Relaxed structures from a DFT study of the aqueous cleavage of the Si-O bond of Si(OCH3)2(CH2CH2CH3)-OCH3 by acid hydrolysis with H3O⁺; 3 further explicit waters

They can include metastable forms and fragments. Learned potentials proposed many of the starting structures.

The reactants' complex (6 C, 25 H, 7 O and 1 Si atoms, charge +1, singlet), relaxed in B3LYP-D4 in a continuum of water:
39
pbc="F F F"
C -4.067 0.854 1.867
C -2.581 0.549 1.675
C -2.2 0.36 0.195
Si -0.414 0.03 -0.142
O 0.586 1.093 0.623
C 0.492 2.524 0.572
O -0.055 0.143 -1.746
C -0.703 -0.563 -2.814
O 0.106 -1.464 0.315
C 0.031 -2.058 1.619
O 2.038 -2.644 -1.193
O 3.618 -0.636 -0.982
O 3.05 0.22 1.367
O 2.398 1.081 -2.445
H -4.353 1.776 1.333
H -4.693 0.035 1.474
H -4.316 0.989 2.932
H -2.318 -0.356 2.248
H -1.98 1.366 2.108
H -2.787 -0.464 -0.249
H -2.476 1.264 -0.38
H -0.541 2.854 0.758
H 1.147 2.934 1.352
H 0.822 2.892 -0.412
H -0.476 -1.639 -2.754
H -1.793 -0.415 -2.774
H -0.319 -0.165 -3.763
H -1.013 -2.3 1.871
H 0.624 -2.981 1.602
H 0.442 -1.378 2.38
H 1.721 -2.778 -2.1
H 1.469 0.828 -2.217
H 1.266 -2.278 -0.696
H 3.452 -0.326 -0.015
H 3.197 0.088 -1.581
H 2.128 0.535 1.193
H 2.96 -0.492 2.02
H 2.502 1.994 -2.133
H 3.034 -1.474 -1.111

The products' complex (6 C, 25 H, 7 O and 1 Si atoms, charge +1, singlet), relaxed in B3LYP-D4 in a continuum of water:
39
pbc="F F F"
C 2.802 1.247 1.911
C 2.977 1.74 0.474
C 2.725 0.665 -0.602
Si 1.022 -0.058 -0.633
O 0.738 -1.139 0.601
C 1.597 -2.248 0.917
O -0.152 1.069 -0.332
C -0.501 2.118 -1.247
O -3.105 -1.443 -0.264
C -3.719 -0.203 -0.639
O -1.588 -1.173 1.728
O 0.796 -0.78 -2.081
O -1.503 -2.243 -2.343
O -1.429 1.364 2.069
H 1.761 0.947 2.117
H 3.067 2.034 2.635
H 3.444 0.373 2.113
H 4.002 2.129 0.348
H 2.305 2.597 0.297
H 2.91 1.086 -1.606
H 3.447 -0.165 -0.491
H 2.579 -1.886 1.255
H 1.122 -2.82 1.725
H 1.727 -2.9 0.039
H 0.361 2.781 -1.428
H -1.314 2.702 -0.796
H -0.846 1.698 -2.204
H -2.958 0.558 -0.87
H -4.371 -0.348 -1.514
H -4.326 0.138 0.21
H -0.662 -1.229 1.313
H -2.244 -1.315 0.923
H -2.545 -1.767 -1.013
H -2.244 1.866 1.918
H -0.024 -1.315 -2.219
H -1.945 -2.102 -3.197
H -1.317 -3.196 -2.313
H -0.931 1.403 1.216
H -1.658 -0.184 1.981

An intermediate (6 C, 25 H, 7 O and 1 Si atoms, charge +1, singlet), relaxed in B3LYP-D4 in a continuum of water:
39
pbc="F F F"
C -0.764 2.295 -3.248
C 0.009 1.399 -2.281
C -0.905 0.709 -1.25
Si 0.029 -0.331 -0.029
O 1.647 -0.574 -0.154
C 2.708 0.157 0.458
O -0.724 -1.488 0.879
C -2.056 -1.365 1.391
O 0.1 -1.836 -1.595
C -0.957 -2.785 -1.799
O 0.859 0.174 3.618
O 0.453 3.407 0.857
O 0.878 -2.449 2.924
O 0.049 0.892 1.299
H -1.515 1.714 -3.809
H -0.092 2.774 -3.979
H -1.299 3.093 -2.706
H 0.774 2 -1.759
H 0.565 0.634 -2.849
H -1.648 0.086 -1.773
H -1.477 1.47 -0.694
H 2.622 1.235 0.25
H 3.653 -0.212 0.037
H 2.717 0.004 1.547
H -2.299 -2.293 1.924
H -2.131 -0.516 2.089
H -2.777 -1.224 0.57
H -1.896 -2.22 -1.846
H -0.799 -3.313 -2.75
H -1.005 -3.504 -0.969
H 0.958 -2.29 -1.555
H 0.93 -0.81 3.502
H 1.761 0.479 3.802
H 0.718 3.559 -0.065
H -0.361 3.924 0.971
H 0.289 -2.253 2.16
H 0.379 -3.064 3.483
H 0.206 1.879 1.115
H 0.4 0.644 2.234

A reactant or product on its own (6 C, 16 H, 3 O and 1 Si atoms, singlet), relaxed in B3LYP-D4 in a continuum of water:
26
pbc="F F F"
C 0.075 1.224 3.331
C 0.007 1.24 1.803
C 0.057 -0.168 1.184
Si -0.018 -0.192 -0.663
O 1.181 0.677 -1.381
C 2.574 0.449 -1.163
O -1.357 0.538 -1.281
C -2.696 0.166 -0.955
O 0.051 -1.773 -1.117
C 0.018 -2.237 -2.468
H 0.037 2.243 3.748
H 1.008 0.75 3.68
H -0.766 0.652 3.758
H -0.918 1.751 1.483
H 0.839 1.847 1.406
H -0.776 -0.784 1.57
H 0.98 -0.689 1.496
H 2.832 0.559 -0.097
H 2.867 -0.56 -1.498
H 3.139 1.192 -1.742
H -2.874 0.23 0.131
H -2.913 -0.862 -1.291
H -3.379 0.858 -1.467
H 0.066 -3.335 -2.457
H -0.912 -1.926 -2.97
H 0.878 -1.849 -3.039

A reactant or product on its own (5 C, 14 H, 3 O and 1 Si atoms, singlet), relaxed in B3LYP-D4 in a continuum of water:
23
pbc="F F F"
C -2.087 -0.843 2.593
C -1.62 -0.691 1.145
C -0.093 -0.548 1.017
Si 0.515 -0.363 -0.718
O 0.203 -1.659 -1.691
O -0.175 0.926 -1.483
C -0.212 2.256 -0.963
O 2.148 -0.214 -0.661
C 3.006 0.013 -1.781
H -1.639 -1.736 3.061
H -1.789 0.032 3.196
H -3.183 -0.941 2.657
H -1.962 -1.561 0.557
H -2.111 0.189 0.693
H 0.253 0.329 1.596
H 0.41 -1.423 1.468
H -0.709 -1.823 -1.973
H -0.744 2.893 -1.683
H -0.744 2.289 0.002
H 0.807 2.653 -0.822
H 4.033 0.134 -1.408
H 2.978 -0.839 -2.478
H 2.714 0.928 -2.322
